Relaxed surfaces of Sr5Rh14B10 (Fmmm)

Miller indices refer to the conventional cell with roughly a = 5.6 Å, b = 9.8 Å, c = 28.9 Å. A slab's termination, or an adsorbate's site, needn't be the most stable one. Unless it was free, the lattice is the bulk crystal's, which may come from another functional.

A (011) slab (30 B, 42 Rh and 15 Sr atoms), relaxed in r2SCAN:
87
Lattice="5.607 0 0 0 15.2381 0 0 0 29.1028" pbc="T T F"
Sr 0 2.976 7.518
B 0 8.411 8.184
Rh 1.478 9.802 8.235
Rh 4.129 9.802 8.235
Rh 2.804 1.005 8.498
B 2.804 11.507 8.492
B 0 5.581 8.856
Rh 1.398 7.049 8.939
Rh 4.209 7.049 8.939
Sr 0 15.015 8.896
B 2.804 8.737 9.335
B 2.804 2.8 9.354
Rh 2.804 13.234 9.506
Rh 1.428 4.364 9.75
Rh 4.179 4.364 9.75
Sr 0 12.029 9.867
B 2.804 5.954 10.174
B 2.804 0.052 10.306
Rh 2.804 10.61 10.503
Rh 1.401 1.756 10.793
Rh 4.206 1.756 10.793
B 0 3.356 11.012
Sr 0 9.179 10.975
Rh 2.804 7.782 11.34
B 2.804 12.56 11.46
Rh 1.403 14.24 11.733
Rh 4.204 14.24 11.733
Sr 0 6.218 11.806
B 0 0.638 12.015
B 2.804 9.792 12.441
Sr 2.804 4.166 12.521
Rh 1.397 11.461 12.739
Rh 4.21 11.461 12.739
B 0 13.111 12.983
Rh 0 2.596 13.089
B 2.804 7.055 13.34
Sr 2.804 1.249 13.544
Rh 1.403 8.691 13.673
Rh 4.204 8.691 13.673
B 0 10.354 14
Rh 0 15.018 14.056
B 0 4.443 14.177
Rh 1.396 6.02 14.551
Rh 4.211 6.02 14.551
Sr 2.804 13.639 14.551
B 0 7.597 14.925
Rh 0 12.261 15.047
B 0 1.686 15.103
Rh 1.403 3.349 15.43
Rh 4.204 3.349 15.43
Sr 2.804 10.791 15.558
B 2.804 4.985 15.763
Rh 0 9.444 16.014
B 0 14.167 16.12
Rh 1.397 0.579 16.364
Rh 4.21 0.579 16.364
Sr 2.804 7.874 16.581
B 2.804 2.248 16.662
B 0 11.402 17.088
Sr 0 5.822 17.297
Rh 1.403 13.038 17.37
Rh 4.204 13.038 17.37
B 2.804 14.718 17.643
Rh 2.804 4.258 17.763
Sr 0 2.861 18.128
B 0 8.684 18.091
Rh 1.401 10.284 18.31
Rh 4.206 10.284 18.31
Rh 2.804 1.43 18.6
B 2.804 11.988 18.797
B 2.804 6.086 18.929
Sr 0 0.011 19.236
Rh 1.428 7.676 19.353
Rh 4.179 7.676 19.353
Rh 2.804 14.044 19.597
B 2.804 9.24 19.749
B 2.804 3.303 19.768
Rh 1.398 4.991 20.164
Rh 4.209 4.991 20.164
B 0 6.459 20.246
Sr 0 12.263 20.207
B 2.804 0.533 20.611
Rh 2.804 11.035 20.605
Rh 1.478 2.238 20.868
Rh 4.129 2.238 20.868
B 0 3.629 20.919
Sr 0 9.064 21.585

A (013) slab (30 B, 42 Rh and 15 Sr atoms), relaxed in r2SCAN:
87
Lattice="5.607 0 0 0 20.6672 0 0 0 26.5996" pbc="T T F"
Sr 0 2.637 7.433
B 0 6.043 8.095
Sr 2.804 7.883 8.378
Rh 1.436 4.765 8.676
Rh 4.171 4.765 8.676
B 2.804 3.08 8.866
B 2.804 19.452 8.94
Rh 2.804 0.857 9.018
Rh 1.447 17.861 9.433
Rh 4.16 17.861 9.433
B 0 11.862 9.476
Sr 0 0 9.741
Rh 1.391 10.319 9.763
Rh 4.216 10.319 9.763
Rh 0 13.877 9.824
B 0 16.392 9.897
Rh 0 6.778 10.026
B 0 4.339 10.116
B 0 8.855 10.129
Sr 2.804 13.222 10.189
Rh 1.399 2.719 10.565
Rh 4.208 2.719 10.565
B 2.804 17.436 10.903
B 2.804 1.132 11.07
Sr 2.804 5.774 11.135
Rh 2.804 19.64 11.082
B 2.804 10.1 11.284
Rh 1.409 15.841 11.358
Rh 4.198 15.841 11.358
Rh 1.405 8.381 11.803
Rh 4.202 8.381 11.803
B 0 14.228 11.778
Sr 0 18.59 12.116
B 0 2.322 12.152
Rh 0 4.569 12.217
Sr 0 11.351 12.239
B 0 6.797 12.266
Rh 1.391 0.734 12.696
Rh 4.216 0.734 12.696
B 2.804 15.438 13.012
Rh 2.804 17.55 13.16
B 2.804 19.787 13.233
Sr 2.804 3.537 13.3
Rh 1.433 13.871 13.3
Rh 4.174 13.871 13.3
B 2.804 7.954 13.366
Rh 2.804 10.191 13.44
B 2.804 12.303 13.587
Rh 1.391 6.34 13.904
Rh 4.216 6.34 13.904
B 0 0.277 14.334
Rh 0 2.505 14.383
B 0 4.752 14.447
Sr 0 16.39 14.36
Sr 0 9.151 14.484
B 0 13.513 14.821
Rh 1.405 19.36 14.796
Rh 4.202 19.36 14.796
Rh 1.409 11.9 15.241
Rh 4.198 11.9 15.241
B 2.804 17.641 15.315
Sr 2.804 1.3 15.464
B 2.804 5.942 15.53
Rh 2.804 8.101 15.517
B 2.804 10.305 15.697
Rh 1.399 4.355 16.035
Rh 4.208 4.355 16.035
Sr 2.804 14.519 16.41
B 0 2.735 16.484
B 0 18.886 16.47
Rh 0 0.296 16.574
B 0 11.349 16.702
Rh 0 13.864 16.775
Rh 1.391 17.422 16.837
Rh 4.216 17.422 16.837
Sr 0 7.074 16.859
B 0 15.879 17.124
Rh 1.447 9.88 17.167
Rh 4.16 9.88 17.167
Rh 2.804 6.217 17.582
B 2.804 3.994 17.734
B 2.804 8.289 17.66
Rh 1.436 2.309 17.923
Rh 4.171 2.309 17.923
Sr 2.804 19.858 18.222
B 0 1.031 18.505
Sr 0 4.437 19.166

A (105) slab (60 B, 84 Rh and 30 Sr atoms), relaxed in r2SCAN:
174
Lattice="9.8725 0 0 0 20.1078 0 0 0 27.5661" pbc="T T F"
Rh 0 5.143 7.915
Rh 0 13.196 7.862
Sr 0 8.675 8.121
Sr 4.936 12.948 8.144
Sr 0 16.647 8.139
Sr 0 0.514 8.332
Sr 4.936 4.707 8.343
B 2.828 0.298 8.75
B 7.045 0.298 8.75
B 3.174 8.367 8.832
B 6.698 8.367 8.832
B 1.596 12.447 8.781
B 8.276 12.447 8.781
Rh 2.456 14.435 8.839
Rh 7.416 14.435 8.839
B 3.249 16.488 8.835
B 6.623 16.488 8.835
Rh 2.392 2.237 8.946
Rh 7.481 2.237 8.946
B 1.572 4.403 8.86
B 8.3 4.403 8.86
Rh 2.479 6.354 8.914
Rh 7.393 6.354 8.914
Rh 2.411 10.266 8.923
Rh 7.461 10.266 8.923
Rh 2.364 18.415 8.897
Rh 7.508 18.415 8.897
Rh 4.936 15.504 9.641
Rh 4.936 7.431 9.655
Rh 0 11.307 9.817
Rh 0 3.232 9.914
Sr 4.936 18.663 10.212
Sr 4.936 10.456 10.575
Rh 2.505 12.35 10.735
Rh 7.368 12.35 10.735
B 3.286 14.374 10.731
B 6.586 14.374 10.731
Sr 0 14.476 10.668
Rh 2.404 0.273 10.817
Rh 7.469 0.273 10.817
Sr 4.936 2.175 10.824
Rh 2.527 4.256 10.798
Rh 7.346 4.256 10.798
B 3.297 6.295 10.784
B 6.575 6.295 10.784
Sr 0 6.381 10.761
B 1.622 10.329 10.799
B 8.25 10.329 10.799
Rh 2.443 16.382 10.785
Rh 7.429 16.382 10.785
B 1.57 18.41 10.759
B 8.303 18.41 10.759
B 1.642 2.268 10.852
B 8.231 2.268 10.852
Rh 2.48 8.31 10.857
Rh 7.392 8.31 10.857
Rh 4.936 13.347 11.707
Rh 4.936 5.225 11.8
Rh 0 9.275 11.833
Rh 0 17.348 11.751
Sr 0 0.428 12.524
Sr 4.936 16.45 12.631
B 3.339 0.262 12.724
B 6.533 0.262 12.724
Rh 2.453 18.358 12.741
Rh 7.42 18.358 12.741
Rh 2.491 2.237 12.79
Rh 7.381 2.237 12.79
B 3.289 4.229 12.818
B 6.583 4.229 12.818
Rh 2.492 6.223 12.829
Rh 7.381 6.223 12.829
B 1.625 8.242 12.831
Sr 4.936 8.225 12.8
B 8.248 8.242 12.831
Rh 2.481 10.272 12.799
Rh 7.391 10.272 12.799
Sr 0 12.28 12.79
B 3.297 12.302 12.775
B 6.575 12.302 12.775
Rh 2.47 14.302 12.768
Rh 7.403 14.302 12.768
B 1.633 16.323 12.79
B 8.24 16.323 12.79
Sr 0 4.069 12.977
Rh 4.936 19.36 13.692
Rh 4.936 11.273 13.75
Rh 0 15.262 13.816
Rh 0 7.175 13.874
Sr 4.936 2.358 14.589
Rh 2.445 0.205 14.737
Rh 7.428 0.205 14.737
B 1.647 2.199 14.748
B 8.225 2.199 14.748
B 3.311 18.293 14.735
B 6.561 18.293 14.735
Rh 2.445 4.19 14.776
Rh 7.427 4.19 14.776
B 1.597 6.165 14.842
B 8.276 6.165 14.842
Rh 2.484 8.177 14.826
Rh 7.389 8.177 14.826
B 3.303 10.212 14.776
B 6.569 10.212 14.776
Rh 2.466 12.233 14.798
Rh 7.406 12.233 14.798
B 1.639 14.233 14.791
B 8.233 14.233 14.791
Sr 4.936 14.255 14.776
Rh 2.455 16.263 14.767
Rh 7.418 16.263 14.767
Sr 0 18.31 14.766
Sr 0 10.085 14.935
Sr 4.936 6 15.042
Rh 4.936 17.26 15.733
Rh 0 1.202 15.767
Rh 4.936 9.188 15.815
Rh 0 13.188 15.859
B 3.295 4.159 16.714
B 6.578 4.159 16.714
Sr 0 4.252 16.742
Rh 2.532 6.154 16.749
Rh 7.34 6.154 16.749
Rh 2.456 18.225 16.709
Rh 7.417 18.225 16.709
Sr 4.936 0.046 16.805
B 1.639 0.132 16.782
B 8.234 0.132 16.782
Rh 2.409 2.172 16.768
Rh 7.463 2.172 16.768
B 3.367 8.125 16.807
B 6.506 8.125 16.807
Rh 2.493 10.154 16.781
Rh 7.379 10.154 16.781
B 1.65 12.161 16.836
B 8.222 12.161 16.836
Rh 2.431 14.185 16.831
Rh 7.441 14.185 16.831
B 3.314 16.206 16.767
B 6.559 16.206 16.767
Sr 4.936 12.059 16.899
Sr 0 16.079 16.991
Sr 0 7.872 17.354
Rh 4.936 3.195 17.652
Rh 4.936 15.228 17.749
Rh 0 11.031 17.925
Rh 0 19.104 17.911
Rh 2.545 4.191 18.62
Rh 7.328 4.191 18.62
Rh 2.525 16.269 18.643
Rh 7.347 16.269 18.643
Rh 2.457 0.074 18.652
Rh 7.416 0.074 18.652
B 3.364 2.024 18.706
B 6.508 2.024 18.706
Rh 2.572 8.12 18.669
Rh 7.3 8.12 18.669
B 1.687 10.047 18.731
B 8.185 10.047 18.731
Rh 2.48 12.101 18.727
Rh 7.392 12.101 18.727
B 1.762 18.168 18.734
B 8.11 18.168 18.734
B 2.109 6.13 18.816
B 7.764 6.13 18.816
B 3.34 14.088 18.785
B 6.533 14.088 18.785
Sr 0 1.721 19.223
Sr 4.936 5.913 19.234
Sr 4.936 9.888 19.427
Sr 0 13.587 19.422
Sr 4.936 17.86 19.445
Rh 4.936 1.284 19.651
Rh 4.936 13.339 19.704

A (117) slab (40 B, 56 Rh and 20 Sr atoms), relaxed in r2SCAN with the first 47 atoms held:
116
Lattice="5.6768 0 0 -1.6619 22.3389 0 0 0 28.4743" pbc="T T F"
Rh 2.7 2.797 11.877
B 2.67 4.94 11.89
Sr 2.63 9.231 11.938
B 2.589 13.654 12.141
Rh 2.561 15.842 12.208
B 2.527 18.025 12.265
Rh 1.246 6.471 12.448
Rh 4.084 6.492 12.473
Sr 4.154 0.212 12.595
Sr -0.139 3.52 12.733
Rh 1.107 19.6 12.879
Rh 3.945 19.579 12.855
B -0.174 8.045 13.063
Rh -0.208 10.229 13.12
B -0.236 12.417 13.187
Sr -0.277 16.84 13.39
B -0.317 21.13 13.438
Rh 1.315 0.935 13.451
Rh 1.176 13.979 13.781
Rh 4.015 13.976 13.777
B 2.73 2.452 13.993
Rh 2.7 4.63 14.047
B 2.665 6.814 14.104
Sr 2.63 11.173 14.237
B 2.595 15.532 14.371
Rh 2.561 17.717 14.428
B 2.531 19.895 14.481
Rh 1.246 8.371 14.697
Rh 4.084 8.367 14.693
B 5.577 1.216 15.037
Rh 3.945 21.411 15.024
Sr -0.139 5.506 15.085
B -0.18 9.93 15.288
Rh -0.208 12.117 15.355
B -0.243 14.301 15.411
Rh 4.154 2.746 15.595
Rh 1.315 2.767 15.62
Sr -0.277 18.826 15.741
Sr 1.107 22.135 15.88
Rh 1.176 15.855 16.001
Rh 4.015 15.876 16.026
B 2.734 4.321 16.21
Rh 2.7 6.505 16.266
B 2.672 8.692 16.333
Sr 2.63 13.115 16.536
B 2.591 17.406 16.584
Rh 2.561 19.549 16.597
Sr 2.57 18.06 7.552
B 2.61 10.263 7.93
B 2.576 14.414 7.919
Rh 2.616 12.311 7.982
Sr -0.225 12.793 7.99
Rh 1.136 15.817 8.556
Rh 4.007 15.826 8.562
Rh -0.325 6.606 8.924
B -0.273 8.624 8.883
B -0.281 17.449 8.934
Sr 1.173 3.622 9.066
Sr 2.515 7.294 9.077
Rh -0.318 19.69 9.192
Rh 1.152 10.217 9.27
Rh 4.077 10.206 9.271
B -0.339 21.768 9.253
Rh 2.662 0.988 9.816
Rh 5.553 1.051 9.929
B 2.59 11.788 9.945
Sr 2.513 20.518 10.05
B 4.081 2.585 10.146
Rh 2.588 13.975 10.072
B 2.56 16.161 10.052
Rh 4.01 4.628 10.337
Rh 1.131 17.73 10.615
Rh 3.949 17.74 10.625
B -0.166 6.073 10.844
Rh -0.179 8.399 10.973
B -0.232 10.525 10.999
Sr -0.257 14.741 11.006
B -0.299 19.266 11.206
B 1.327 1.287 11.348
Rh -0.333 21.435 11.338
Rh 1.174 12.07 11.539
Rh 4.03 12.067 11.534
Rh 1.231 10.259 16.947
Rh 4.091 10.256 16.94
Rh 5.59 0.909 17.125
B 3.929 21.067 17.131
B -0.12 3.079 17.239
Sr -0.154 7.555 17.503
B -0.185 11.81 17.474
Rh -0.236 13.938 17.502
B -0.249 16.266 17.635
Rh 1.305 4.593 17.81
Rh 4.135 4.605 17.811
Rh 1.25 17.716 18.137
B 1.176 19.758 18.323
B 2.7 6.155 18.427
Rh 2.679 8.354 18.421
B 2.675 10.534 18.544
Rh -0.287 21.317 18.542
Rh 2.584 21.367 18.647
Sr 2.746 2.006 18.799
B 5.614 0.554 19.195
Rh -0.098 2.638 19.225
Rh 1.185 12.115 19.201
Rh 4.117 12.106 19.205
B -0.126 4.963 19.375
Sr 2.749 15.035 19.418
Sr 4.091 18.742 19.422
B -0.136 13.704 19.588
Rh -0.089 15.728 19.551
Rh 1.317 6.413 19.918
Rh 4.072 6.414 19.923
B 2.695 7.897 20.512
Sr -0.182 9.467 20.46
Rh 2.654 10.01 20.511
B 2.655 12.054 20.539
